Relaxed point defects in SrCa2O3 (P-3m1)

Each is one defect in a periodic cell, named by the atoms that it adds and removes. Nearby atoms may have rearranged, and its site needn't be the most stable one. Unless it was free, the lattice is the bulk crystal's, which may come from another functional.

One interstitial Ru atom (Ca18O27RuSr9, charge +2, atomic moments summing to 1.9 μB), loosely relaxed in r2SCAN:
55
Lattice="-10.4219 0 0 -5.211 -9.0256 0 -5.211 3.0085 8.5359" pbc="T T T"
Sr -6.951 -5.966 0.006
Sr -15.634 -8.996 0.065
Sr -12.156 -8.999 0.062
Sr -8.684 -8.933 0.097
O -10.579 -2.063 1.404
O -6.786 -2.059 1.404
O -12.193 -5.017 1.533
O -5.174 -5.015 1.536
O -3.475 -1.972 1.512
O -10.425 -7.938 1.566
O -6.943 -7.94 1.566
O -8.687 -4.822 1.581
O -13.892 -8.047 1.816
Ca -8.681 -2.138 2.421
Ca -8.683 -6.991 2.935
Ca -15.695 -6.867 2.922
Ca -12.098 -6.871 2.923
Ca -10.557 -4.129 2.935
Ca -6.815 -4.132 2.932
Ca -13.894 -3.967 2.904
Ca -12.193 -1.006 2.854
Ca -5.18 -1.005 2.854
Ru -8.697 0.064 3.641
O -12.146 -2.977 4.249
O -5.226 -2.98 4.249
O -10.538 0.061 4.202
O -6.849 0.073 4.198
O -17.355 -5.999 4.305
O -10.434 -6.001 4.304
O -3.477 0.049 4.264
O -13.896 -5.862 4.361
O -8.684 -3.152 4.354
Ca -13.898 -1.988 5.57
Ca -10.418 -2.037 5.626
Ca -6.956 -2.035 5.627
Ca -12.184 1.059 5.647
Ca -5.187 1.059 5.646
Ca -8.685 -5.019 5.693
Ca -15.637 -4.926 5.705
Ca -12.153 -4.921 5.698
Ca -8.68 1.353 5.913
O -15.662 -0.989 6.922
O -12.13 -0.991 6.924
O -8.686 -0.955 6.855
O -13.894 -3.943 7.037
O -13.897 2.028 7.043
O -17.377 -3.968 7.061
O -10.417 -3.968 7.06
O -10.458 2.091 7.069
O -6.906 2.095 7.068
Sr -13.895 -0.075 8.277
Sr -15.627 -2.96 8.535
Sr -8.687 -2.974 8.519
Sr -10.385 -0.016 8.486
Sr -6.988 -0.014 8.485

One interstitial Ru atom (Ca18O27RuSr9, charge +4), loosely relaxed in r2SCAN:
55
Lattice="-10.4219 0 0 -5.211 -9.0256 0 -5.211 3.0085 8.5359" pbc="T T T"
Sr -10.424 -6.02 0.072
O -5.212 -5.024 1.543
O -6.951 -2.007 1.544
O -3.473 -2.007 1.546
O -14.021 -8.102 1.623
O -6.828 -8.101 1.624
O -10.422 -8.028 1.575
O -12.162 -5.015 1.576
O -8.683 -5.016 1.574
O -10.424 -1.863 1.617
Ru -10.424 -0.003 1.762
Ca -13.912 -4.006 2.888
Ca -6.935 -4.005 2.888
Ca -5.213 -1.023 2.888
Ca -12.105 -6.99 2.97
Ca -8.74 -6.99 2.972
Ca -10.422 -4.075 2.967
Ca -15.632 -6.658 3.123
Ca -12.477 -1.186 3.121
Ca -8.368 -1.184 3.118
O -10.423 -0.001 3.765
O -13.875 -5.991 4.296
O -10.423 -6.018 4.326
O -6.968 -5.991 4.295
O -15.634 -3.012 4.297
O -12.177 -3.041 4.296
O -8.668 -3.039 4.296
O -6.913 -0.002 4.3
O -3.511 -0.003 4.3
Ca -12.259 -4.957 5.578
Ca -8.586 -4.958 5.575
Ca -10.424 -2.052 5.646
Ca -5.211 0.886 5.577
Ca -12.2 1.022 5.647
Ca -8.644 1.023 5.65
Ca -15.634 -4.953 5.73
Ca -13.951 -2.041 5.731
Ca -6.895 -2.04 5.73
O -10.422 -3.911 6.942
O -12.149 -0.998 6.971
O -8.698 -0.999 6.97
O -13.807 1.952 6.951
O -10.423 1.986 6.966
O -7.035 1.953 6.952
O -17.386 -4.023 7.059
O -13.883 -4.024 7.061
O -15.634 -0.988 7.06
Sr -10.42 -6.016 7.771
Sr -12.161 -2.966 8.523
Sr -8.684 -2.964 8.525
Sr -13.857 -0.027 8.524
Sr -10.421 -0.003 8.513
Sr -6.99 -0.027 8.524
Sr -12.117 2.983 8.524
Sr -8.726 2.981 8.523

One interstitial Ru atom (Ca18O27RuSr9, atomic moments summing to 1.8 μB), loosely relaxed in r2SCAN:
55
Lattice="-10.4219 0 0 -5.211 -9.0256 0 -5.211 3.0085 8.5359" pbc="T T T"
Sr -10.44 -5.985 0.008
Sr -6.929 -5.985 0.009
Sr -8.685 -8.975 0.053
Sr -10.407 0.02 0.089
Sr -6.963 0.02 0.089
O -10.572 -2.111 1.414
O -6.795 -2.108 1.414
O -13.895 -7.808 1.484
O -12.182 -4.984 1.541
O -5.188 -4.981 1.543
O -3.474 -1.954 1.546
O -10.419 -7.959 1.571
O -6.952 -7.96 1.57
O -8.685 -4.898 1.589
Ca -8.684 -2.122 2.506
Ca -8.685 -7.003 2.937
Ca -15.637 -6.91 2.939
Ca -12.157 -6.91 2.94
Ca -10.559 -4.144 2.941
Ca -6.814 -4.145 2.943
Ca -13.894 -3.949 2.905
Ca -12.139 -0.969 2.895
Ca -5.231 -0.969 2.894
Ru -8.688 0.057 3.322
O -17.362 -6 4.313
O -10.43 -6 4.312
O -12.138 -2.965 4.26
O -5.23 -2.967 4.259
O -3.474 0.036 4.278
O -10.559 0.117 4.349
O -6.813 0.117 4.348
O -13.897 -5.815 4.352
O -8.685 -3.206 4.387
Ca -13.896 -1.987 5.592
Ca -10.385 -1.958 5.588
Ca -6.984 -1.961 5.586
Ca -8.686 -5.026 5.709
Ca -15.632 -4.944 5.702
Ca -12.161 -4.946 5.7
Ca -12.163 1.055 5.656
Ca -5.208 1.055 5.656
Ca -8.685 1.176 5.737
O -8.684 -0.964 6.931
O -17.359 -3.983 7.043
O -10.436 -3.983 7.042
O -13.895 -3.939 7.049
O -15.647 -1.003 6.961
O -12.145 -1.003 6.962
O -13.896 2.017 7.065
O -10.435 2.083 7.05
O -6.936 2.082 7.05
Sr -13.897 -0.072 8.333
Sr -8.687 -2.953 8.497
Sr -10.38 0.01 8.488
Sr -6.989 0.011 8.49

One interstitial Ru atom (Ca18O27RuSr9, charge -2), loosely relaxed in r2SCAN:
55
Lattice="-10.4219 0 0 -5.211 -9.0256 0 -5.211 3.0085 8.5359" pbc="T T T"
Sr -14.003 -6.128 0.099
Sr -6.843 -6.129 0.1
Sr -10.424 -6.033 0.064
Sr -12.153 -3.004 0.064
Sr -8.692 -3.006 0.063
Sr -7.028 -0.018 0.05
Sr -3.382 -0.018 0.05
Ru -15.64 -8.452 1.222
O -10.422 -8.038 1.571
O -12.169 -5.048 1.594
O -8.678 -5.048 1.592
O -5.213 -4.85 1.614
O -6.931 -2.022 1.554
O -3.49 -2.019 1.556
O -13.635 -7.99 1.74
O -10.422 -2.299 1.662
O -7.214 -7.983 1.753
Ca -13.9 -3.966 2.908
Ca -6.946 -3.964 2.908
Ca -12.106 -0.994 2.873
Ca -8.741 -0.997 2.872
Ca -5.212 -1.035 2.884
Ca -12.12 -7.016 2.972
Ca -8.732 -7.013 2.976
Ca -10.422 -4.066 2.966
Ca -15.637 -6.817 3.089
O -13.884 -5.945 4.322
O -6.963 -5.943 4.326
O -15.634 -3.002 4.329
O -12.209 -3.007 4.28
O -8.637 -3.008 4.282
O -13.926 -0.067 4.301
O -6.922 -0.066 4.298
O -10.425 -6.062 4.394
O -10.422 -0.018 4.38
Ca -5.216 0.821 5.545
Ca -12.251 -4.93 5.569
Ca -8.594 -4.928 5.57
Ca -10.424 -1.968 5.637
Ca -12.116 0.947 5.632
Ca -8.733 0.949 5.633
Ca -15.632 -4.997 5.73
Ca -13.874 -2.01 5.688
Ca -6.971 -2.011 5.687
O -10.42 -3.894 6.728
O -13.67 1.835 6.909
O -7.164 1.834 6.894
O -17.378 -4.014 7.047
O -13.89 -4.014 7.049
O -15.635 -1.014 7.039
O -12.148 -1.045 7.043
O -8.695 -1.044 7.041
O -10.42 2.032 7.021
Sr -10.417 -6.13 7.482
Sr -10.42 0.013 8.515

One interstitial Ru atom (Ca18O27RuSr9, charge -1, atomic moments summing to 0.9 μB), loosely relaxed in r2SCAN:
55
Lattice="-10.4219 0 0 -5.211 -9.0256 0 -5.211 3.0085 8.5359" pbc="T T T"
Sr -8.678 -2.966 0.048
Sr -13.944 -6.087 0.07
Sr -6.894 -6.083 0.052
Sr -10.423 -6.022 0.063
Sr -12.108 -2.897 0.074
Sr -6.973 -0.021 0.054
Sr -3.381 -0.01 0.057
Ru -10.74 -0.037 1.231
O -10.427 -8.021 1.586
O -12.155 -5.016 1.579
O -8.693 -5.012 1.58
O -5.205 -4.982 1.56
O -6.912 -2.026 1.559
O -3.514 -2.036 1.579
O -13.783 -8.036 1.702
O -10.31 -2.163 1.732
O -7.144 -7.848 1.753
Ca -12.162 -7.028 2.943
Ca -13.928 -4.007 2.893
Ca -6.915 -3.998 2.889
Ca -8.672 -1.014 2.941
Ca -5.217 -1.043 2.894
Ca -15.636 -6.999 2.955
Ca -8.746 -6.979 2.975
Ca -10.411 -4.038 2.959
Ca -12.241 -1.052 3.053
O -17.343 -5.963 4.302
O -13.919 -5.98 4.274
O -15.629 -3.011 4.325
O -12.211 -3.028 4.29
O -8.613 -3.01 4.296
O -6.916 -0.051 4.287
O -13.939 -0.043 4.31
O -10.423 -6.011 4.398
O -10.419 0.002 4.403
Ca -12.289 -4.952 5.538
Ca -8.545 -4.922 5.536
Ca -10.404 -1.949 5.647
Ca -5.229 0.844 5.551
Ca -12.109 0.98 5.647
Ca -8.721 0.969 5.646
Ca -15.628 -5.024 5.694
Ca -13.899 -2.013 5.714
Ca -6.953 -1.998 5.706
O -7.104 1.911 6.818
O -10.403 -3.781 6.858
O -13.663 1.882 6.922
O -17.377 -4.02 7.048
O -13.891 -4.017 7.036
O -12.165 -1.025 7.039
O -10.396 2.027 7.049
O -15.629 -0.995 7.052
O -8.651 -1.01 7.068
Sr -10.374 -6.004 7.408
Sr -10.41 -0.002 8.525

One interstitial Ru atom (Ca18O27RuSr9, charge +1, atomic moments summing to 0.9 μB), loosely relaxed in r2SCAN:
55
Lattice="-10.4219 0 0 -5.211 -9.0256 0 -5.211 3.0085 8.5359" pbc="T T T"
Sr -10.428 -5.978 0.009
Sr -6.943 -5.978 0.009
Sr -8.685 -8.957 0.076
Sr -10.428 0.017 0.066
Sr -6.943 0.018 0.066
O -10.582 -2.088 1.399
O -6.787 -2.086 1.399
O -12.186 -4.999 1.544
O -5.184 -4.999 1.544
O -3.474 -1.965 1.53
O -10.423 -7.952 1.565
O -6.947 -7.952 1.565
O -13.895 -7.907 1.647
O -8.685 -4.876 1.588
Ca -8.684 -2.14 2.462
Ca -8.685 -7.003 2.937
Ca -15.666 -6.892 2.947
Ca -12.126 -6.892 2.947
Ca -10.554 -4.133 2.932
Ca -6.817 -4.133 2.932
Ca -13.896 -3.958 2.908
Ca -12.165 -0.985 2.874
Ca -5.205 -0.985 2.875
Ru -8.687 0.083 3.425
O -17.364 -5.991 4.31
O -10.428 -5.992 4.31
O -12.14 -2.971 4.255
O -5.23 -2.972 4.255
O -3.474 0.042 4.277
O -10.537 0.107 4.263
O -6.835 0.108 4.263
O -13.897 -5.829 4.366
O -8.685 -3.15 4.391
Ca -13.896 -1.99 5.582
Ca -10.406 -2.001 5.618
Ca -6.964 -2.001 5.618
Ca -8.686 -5.024 5.701
Ca -15.635 -4.931 5.703
Ca -12.158 -4.93 5.703
Ca -12.171 1.058 5.65
Ca -5.2 1.058 5.65
Ca -8.686 1.259 5.802
O -15.654 -0.995 6.941
O -12.138 -0.994 6.941
O -8.685 -0.98 6.903
O -13.897 -3.939 7.047
O -17.367 -3.977 7.057
O -10.425 -3.976 7.058
O -13.896 2.022 7.062
O -10.436 2.082 7.051
O -6.935 2.082 7.051
Sr -13.896 -0.08 8.313
Sr -8.685 -2.979 8.534
Sr -10.372 -0.011 8.482
Sr -6.998 -0.012 8.482

One interstitial Ru atom (Ca18O27RuSr9, charge +3, atomic moments summing to 0.9 μB), loosely relaxed in r2SCAN:
55
Lattice="-10.4219 0 0 -5.211 -9.0256 0 -5.211 3.0085 8.5359" pbc="T T T"
Sr -10.423 -6.018 0.07
O -13.998 -8.088 1.602
O -6.849 -8.087 1.603
O -10.423 -8.019 1.581
O -12.155 -5.019 1.583
O -8.69 -5.019 1.583
O -5.212 -5.031 1.561
O -6.958 -2.002 1.56
O -3.466 -2.002 1.561
O -10.423 -1.896 1.612
Ru -10.423 -0.006 1.607
Ca -13.919 -4 2.889
Ca -6.926 -4 2.888
Ca -5.212 -1.03 2.889
Ca -12.114 -6.995 2.968
Ca -8.732 -6.995 2.968
Ca -10.423 -4.063 2.965
Ca -15.634 -6.758 3.126
Ca -12.392 -1.137 3.124
Ca -8.454 -1.137 3.124
O -10.423 -0.002 4.071
O -13.885 -5.986 4.286
O -6.961 -5.985 4.286
O -15.634 -3.011 4.311
O -12.186 -3.036 4.288
O -8.659 -3.036 4.288
O -6.914 -0.011 4.289
O -3.51 -0.011 4.289
O -10.423 -6.018 4.363
Ca -12.288 -4.941 5.559
Ca -8.558 -4.942 5.559
Ca -10.422 -1.989 5.639
Ca -5.212 0.852 5.558
Ca -12.141 0.989 5.639
Ca -8.704 0.989 5.64
Ca -15.634 -4.97 5.721
Ca -13.938 -2.033 5.723
Ca -6.908 -2.033 5.723
O -10.423 -3.845 6.936
O -13.75 1.919 6.936
O -7.095 1.919 6.935
O -12.159 -1.005 7.007
O -8.686 -1.005 7.008
O -10.423 2.001 7.007
O -17.381 -4.022 7.05
O -13.886 -4.022 7.051
O -15.634 -0.99 7.052
Sr -10.422 -6.019 7.569
Sr -12.151 -2.98 8.533
Sr -8.694 -2.98 8.533
Sr -13.865 -0.011 8.533
Sr -10.423 -0.005 8.534
Sr -6.98 -0.011 8.533
Sr -12.138 2.984 8.533
Sr -8.706 2.983 8.533
